Relaxed surfaces of Zr2N2O (P-3m1)

Miller indices refer to the conventional cell with roughly a = 3.5 Å, c = 5.4 Å. A slab's termination, or an adsorbate's site, needn't be the most stable one. Unless it was free, the lattice is the bulk crystal's, which may come from another functional.

A (01-11) slab (24 N, 12 O and 24 Zr atoms), relaxed in r2SCAN with the first 24 atoms held:
60
Lattice="3.5338 0 0 0 12.7544 0 0 0 30.1438" pbc="T T F"
N 1.767 4.149 11.904
N 0 10.526 11.904
N 0 0.257 12.87
N 1.767 6.634 12.87
Zr 1.767 1.156 13.541
Zr 0 7.533 13.541
O 0 2.937 13.729
O 1.767 9.314 13.729
Zr 1.767 4.718 13.918
Zr 0 11.095 13.918
N 0 5.617 14.589
N 1.767 11.994 14.589
N 1.767 1.726 15.555
N 0 8.103 15.555
Zr 0 2.625 16.226
Zr 1.767 9.002 16.226
O 1.767 4.406 16.414
O 0 10.783 16.414
Zr 0 6.187 16.603
Zr 1.767 12.564 16.603
N 0 0.709 17.274
N 1.767 7.086 17.274
N 0 3.194 18.24
N 1.767 9.572 18.24
O 1.767 0.159 7.317
O 0 6.536 7.317
N 1.767 3.727 7.445
N 0 10.104 7.445
Zr 0 4.665 7.96
Zr 1.767 11.042 7.96
Zr 1.767 1.863 8.328
Zr 0 8.24 8.328
N 0 2.242 9.314
N 1.767 8.619 9.314
N 0 5.231 10.024
N 1.767 11.609 10.024
Zr 1.767 6.096 10.914
Zr 0 12.473 10.914
Zr 0 3.193 11.242
Zr 1.767 9.57 11.242
O 1.767 1.541 11.343
O 0 7.918 11.343
O 0 5.803 18.801
O 1.767 12.18 18.801
Zr 1.767 4.15 18.902
Zr 0 10.528 18.902
Zr 0 1.247 19.23
Zr 1.767 7.624 19.23
N 1.767 2.112 20.12
N 0 8.489 20.12
N 1.767 5.101 20.83
N 0 11.479 20.83
Zr 0 5.48 21.816
Zr 1.767 11.857 21.816
Zr 1.767 2.678 22.183
Zr 0 9.056 22.183
N 0 3.617 22.699
N 1.767 9.994 22.699
O 1.767 0.807 22.827
O 0 7.184 22.827
